Relaxed structures: Pm-3m YPt3(100) on Fm-3m TiN(100)

1 cell of YPt3(100) on 2 of TiN(100), with [001] along [001]; the film is strained by +3.5% and +3.5% in the plane and −3.6% along its normal. The learned potential PET-MAD placed the film on the substrate, for up to three pairs of terminations. DFT then relaxed up to 6 Å on each side of the interface, with the rest of the substrate held and the rest of the film rigid, and the same atoms of each slab alone.

The interface (12 N, 9 Pt, 12 Ti and 3 Y atoms), relaxed in r2SCAN+rVV10:
36
Lattice="2.9929 2.9929 0 -2.9929 2.9929 0 0 0 35.84" pbc="T T F"
N -2.991 2.993 6.577
N 0.001 2.993 6.577
Ti -1.496 4.487 6.759
Ti 1.497 4.487 6.759
N -1.497 4.488 8.74
N 1.496 4.488 8.74
Ti -0.002 2.991 8.76
Ti 2.991 2.991 8.76
Ti 1.494 1.496 10.84
Ti 1.494 4.489 10.84
N 0 2.992 10.87
N 0 5.984 10.87
Ti -0.001 2.991 12.997
N -1.498 4.487 12.952
N 1.495 4.487 12.952
Ti -0.001 5.984 12.975
N -0.001 2.989 15.148
Ti -1.497 4.485 15.06
Ti 1.496 4.486 15.06
N -0.001 5.982 15.161
N -1.498 4.484 17.13
N 1.497 4.484 17.13
Ti 0 2.987 17.207
Ti 0 5.981 17.341
Pt -1.493 4.483 19.281
Pt 1.497 4.483 19.281
Y 0.002 2.982 21.278
Pt 0.002 5.974 21.315
Pt -1.494 4.478 23.243
Pt 1.498 4.478 23.243
Y 0.001 2.981 25.205
Pt 0.004 5.974 25.189
Pt -1.493 4.481 27.204
Pt 1.501 4.479 27.205
Pt 0.003 5.976 28.982
Y 0.001 2.983 29.256

The strained slab of Pm-3m YPt3(100) alone (9 Pt and 3 Y atoms), relaxed in r2SCAN+rVV10:
12
Lattice="2.9929 2.9929 0 -2.9929 2.9929 0 0 0 23.04" pbc="T T F"
Pt -1.49 4.469 6.641
Pt 1.503 4.469 6.641
Y 0.006 2.972 8.441
Pt 0.006 5.965 8.506
Pt -1.49 4.469 10.43
Pt 1.503 4.468 10.43
Y 0.005 2.972 12.384
Pt 0.008 5.965 12.369
Pt -1.489 4.472 14.383
Pt 1.505 4.47 14.384
Pt 0.007 5.967 16.162
Y 0.005 2.974 16.435

The interface (12 N, 9 Pt, 12 Ti and 3 Y atoms), relaxed in r2SCAN+rVV10:
36
Lattice="2.9929 2.9929 0 -2.9929 2.9929 0 0 0 35.84" pbc="T T F"
N -2.991 2.993 6.608
N 0.001 2.993 6.608
Ti -1.496 4.487 6.79
Ti 1.497 4.487 6.79
Ti -0.002 2.991 8.791
Ti 2.991 2.991 8.791
N -1.497 4.488 8.771
N 1.496 4.488 8.771
Ti 1.494 1.496 10.871
N 0 2.992 10.901
Ti 1.494 4.489 10.871
N 0 5.984 10.901
Ti 0 2.992 13.018
Ti 2.991 2.992 13.018
N -1.498 4.488 12.977
N 1.495 4.489 12.982
Ti 1.495 1.496 15.107
N -0.002 2.992 15.137
N 2.992 2.992 15.137
Ti 1.495 4.488 15.06
Ti -0.001 2.992 17.152
Ti 2.992 2.992 17.152
N 1.495 4.488 17.244
N 1.495 1.495 17.262
Pt 1.496 4.488 19.351
Y -1.497 4.488 19.643
Pt 0 2.991 21.475
Pt 0 5.984 21.475
Y -1.496 4.487 23.483
Pt 1.496 4.487 23.458
Pt -2.992 2.992 25.407
Pt -0.001 2.989 25.407
Y -1.493 4.489 27.392
Pt 1.495 4.487 27.364
Pt -2.988 2.995 29.238
Pt 0.001 2.99 29.239

The strained slab of Pm-3m YPt3(100) alone (9 Pt and 3 Y atoms), relaxed in r2SCAN+rVV10:
12
Lattice="2.9929 2.9929 0 -2.9929 2.9929 0 0 0 23.04" pbc="T T F"
Y -1.492 4.483 6.684
Pt 1.501 4.483 6.922
Pt 0.004 2.987 8.671
Pt 0.005 5.979 8.671
Pt 1.5 4.483 10.641
Y -1.492 4.483 10.664
Pt -2.988 2.988 12.602
Pt 0.003 2.985 12.602
Y -1.489 4.484 14.587
Pt 1.499 4.482 14.559
Pt -2.984 2.99 16.434
Pt 0.005 2.985 16.434
